Orthorhombic Fr2CuAgS4 from first principles

This crystal was derived from FrCuO2 (Cmcm; itself a constructed crystal) by replacing 50% of the Cu by Ag in an ordered pattern, then replacing O by S.

Structure relaxed by HSE06 in our DFT code. Also run on that structure: SCAN (VASP). Relaxed separately: r2SCAN (our DFT code) and AM05+U (VASP; U = 7 eV on Cu d).

Computing times, on virtual CPUs of a shared AMD EPYC server
Method | k-points | One run
HSE06 (our DFT code) | 4×4×4 | 2.8 min on 4 CPUs
r2SCAN (our DFT code) | 5×5×4 | 2 min on 1 CPU
AM05+U (VASP) | 5×5×4 | not given
SCAN (VASP) | 5×5×4 | not given
HISS (our DFT code) | 3×3×3 | 93 s on 2 CPUs
One run is the wall time to compute the 8-atom cell from scratch, at fixed geometry with those k-points, plus any analysis of its bands, orbitals and charges, which differs between methods. Semilocal runs correct the energies, forces and stresses of HSE06 (our DFT code) and HISS (our DFT code) for a coarse k-mesh, and a single run's time leaves them out.

The formation energy's elemental references include the S8 molecule.

The crystal is orthorhombic (Amm2). Its primitive cell in fractional coordinates:
a, b, c = 7.778, 7.778, 6.906 Å; α, β, γ = 90°, 90°, 132.3°
S 0.6054 0.3946 0.0186
S 0.3962 0.6038 0.0113
S 0.3962 0.6038 0.4887
S 0.6054 0.3946 0.4814
Ag 0.503 0.497 0.75
Cu 0.4988 0.5012 0.25
Fr 0.823 0.177 0.75
Fr 0.1718 0.8282 0.25

Property | Method and value
Band gap (eV) | HSE06 gives 1.68, r2SCAN gives 1.00, AM05+U gives 0.92, SCAN gives 1.07
Formation energy (eV/atom) | HSE06 gives −0.506, r2SCAN gives −0.612
Volume per atom (Å³) | HSE06 gives 38.62, r2SCAN gives 38.37, AM05+U gives 37.87
Harmonic-mean electron mass (m_e) | r2SCAN gives 0.757

In HSE06 the gap is indirect. The machine-learned potential PET-MAD-S 1.6 has no result, as it relaxes the crystal to another structure.

At 0 K, HSE06 finds no imaginary vibration at the zone centre, though PBEsol in our DFT code finds a vibration that is very soft or unstable.